Relaxed crystal structures

MgMnVO4 (Imma), relaxed in r2SCAN+U:
{"group": "Imma", "cell": {"a": 6.047, "b": 6.03, "c": 8.346}, "sites": [["V", "4a", 0, 0, 0], ["Mg", "4d", 0.25, 0.25, 0.75], ["Mn", "4e", 0, 0.25, 0.3689], ["O", "8h", 0, 0.9818, 0.2229], ["O", "8i", 0.2182, 0.25, 0.9973]]}

MnTiVO4 (Imma), relaxed in r2SCAN+U:
{"group": "Imma", "cell": {"a": 5.999, "b": 6.042, "c": 8.694}, "sites": [["V", "4a", 0, 0, 0], ["Ti", "4d", 0.25, 0.25, 0.75], ["Mn", "4e", 0, 0.25, 0.3778], ["O", "8h", 0, 0.9757, 0.2419], ["O", "8i", 0.2345, 0.25, 0.9769]]}

Mg2MnVO4 (P2/m), relaxed in r2SCAN+U:
{"group": "P2/m", "cell": {"a": 5.234, "b": 3.009, "c": 5.317, "beta": 109.1}, "sites": [["V", "1a", 0, 0, 0], ["Mn", "1e", 0.5, 0.5, 0], ["Mg", "1f", 0, 0.5, 0.5], ["Mg", "1g", 0.5, 0, 0.5], ["O", "2m", 0.7588, 0, 0.2652], ["O", "2n", 0.2518, 0.5, 0.264]]}

Mg2Mn2VO5 (Immm), relaxed in r2SCAN+U:
{"group": "Immm", "cell": {"a": 15.419, "b": 3.029, "c": 4.34}, "sites": [["V", "2a", 0, 0, 0], ["Mn", "4e", 0.3977, 0, 0], ["Mg", "4e", 0.2011, 0, 0], ["O", "2c", 0.5, 0.5, 0], ["O", "4f", 0.1035, 0.5, 0], ["O", "4f", 0.2939, 0.5, 0]]}

Mg3MnVO5 (Cm), relaxed in r2SCAN+U:
{"group": "Cm", "cell": {"a": 26.152, "b": 3.002, "c": 5.28, "beta": 109.23}, "sites": [["Mg", "2a", 0, 0, 0], ["Mn", "2a", 0.1991, 0, -0.0017], ["Mn", "2a", 0.3994, 0, 0.0034], ["V", "2a", 0.5998, 0, -0.0019], ["V", "2a", 0.7997, 0, 0.0024], ["Mg", "2a", 0.0984, 0, 0.4944], ["Mg", "2a", 0.2997, 0, 0.5014], ["Mg", "2a", 0.5001, 0, 0.5011], ["Mg", "2a", 0.6993, 0, 0.4994], ["Mg", "2a", 0.9008, 0, 0.5057], ["O", "2a", 0.1499, 0, 0.2636], ["O", "2a", 0.3506, 0, 0.2684], ["O", "2a", 0.5486, 0, 0.2486], ["O", "2a", 0.7513, 0, 0.2654], ["O", "2a", 0.9523, 0, 0.2638], ["O", "2a", 0.0484, 0, 0.7418], ["O", "2a", 0.2492, 0, 0.7374], ["O", "2a", 0.4512, 0, 0.7482], ["O", "2a", 0.6469, 0, 0.7292], ["O", "2a", 0.8481, 0, 0.7371]]}

Ca2MnVO4 (P2/m), relaxed in r2SCAN+U:
{"group": "P2/m", "cell": {"a": 5.64, "b": 3.247, "c": 5.54, "beta": 109.76}, "sites": [["V", "1a", 0, 0, 0], ["Mn", "1e", 0.5, 0.5, 0], ["Ca", "1f", 0, 0.5, 0.5], ["Ca", "1g", 0.5, 0, 0.5], ["O", "2m", 0.7478, 0, 0.2334], ["O", "2n", 0.241, 0.5, 0.231]]}

Mg2MnVO4 (Pmma), relaxed in r2SCAN+U:
{"group": "Pmma", "cell": {"a": 6.117, "b": 3.015, "c": 8.604}, "sites": [["Mn", "2a", 0, 0, 0], ["V", "2f", 0.25, 0.5, 0.2505], ["Mg", "2f", 0.25, 0.5, 0.7448], ["Mg", "2c", 0, 0, 0.5], ["O", "2f", 0.25, 0.5, 0.9936], ["O", "2f", 0.25, 0.5, 0.5005], ["O", "4i", 0.992, 0, 0.2591]]}

LiCuVO4 (Imma), relaxed in r2SCAN:
{"group": "Imma", "cell": {"a": 5.638, "b": 5.739, "c": 8.765}, "sites": [["Cu", "4a", 0, 0, 0], ["Li", "4d", 0.25, 0.25, 0.75], ["V", "4e", 0, 0.25, 0.3836], ["O", "8h", 0, 0.0137, 0.2731], ["O", "8i", 0.2366, 0.25, 1.001]]}

LiMgCrVO4 (P2/m), relaxed in r2SCAN+U:
{"group": "P2/m", "cell": {"a": 5.165, "b": 2.936, "c": 5.156, "beta": 108.86}, "sites": [["V", "1a", 0, 0, 0], ["Cr", "1e", 0.5, 0.5, 0], ["Li", "1f", 0, 0.5, 0.5], ["Mg", "1g", 0.5, 0, 0.5], ["O", "2m", 0.7283, 0, 0.2342], ["O", "2n", 0.2683, 0.5, 0.2485]]}

Mg2MnVO4 (P2/m), relaxed in r2SCAN:
{"group": "P2/m", "cell": {"a": 5.198, "b": 2.991, "c": 5.315, "beta": 108.9}, "sites": [["V", "1a", 0, 0, 0], ["Mn", "1e", 0.5, 0.5, 0], ["Mg", "1f", 0, 0.5, 0.5], ["Mg", "1g", 0.5, 0, 0.5], ["O", "2m", 0.76, 0, 0.2653], ["O", "2n", 0.2512, 0.5, 0.2637]]}
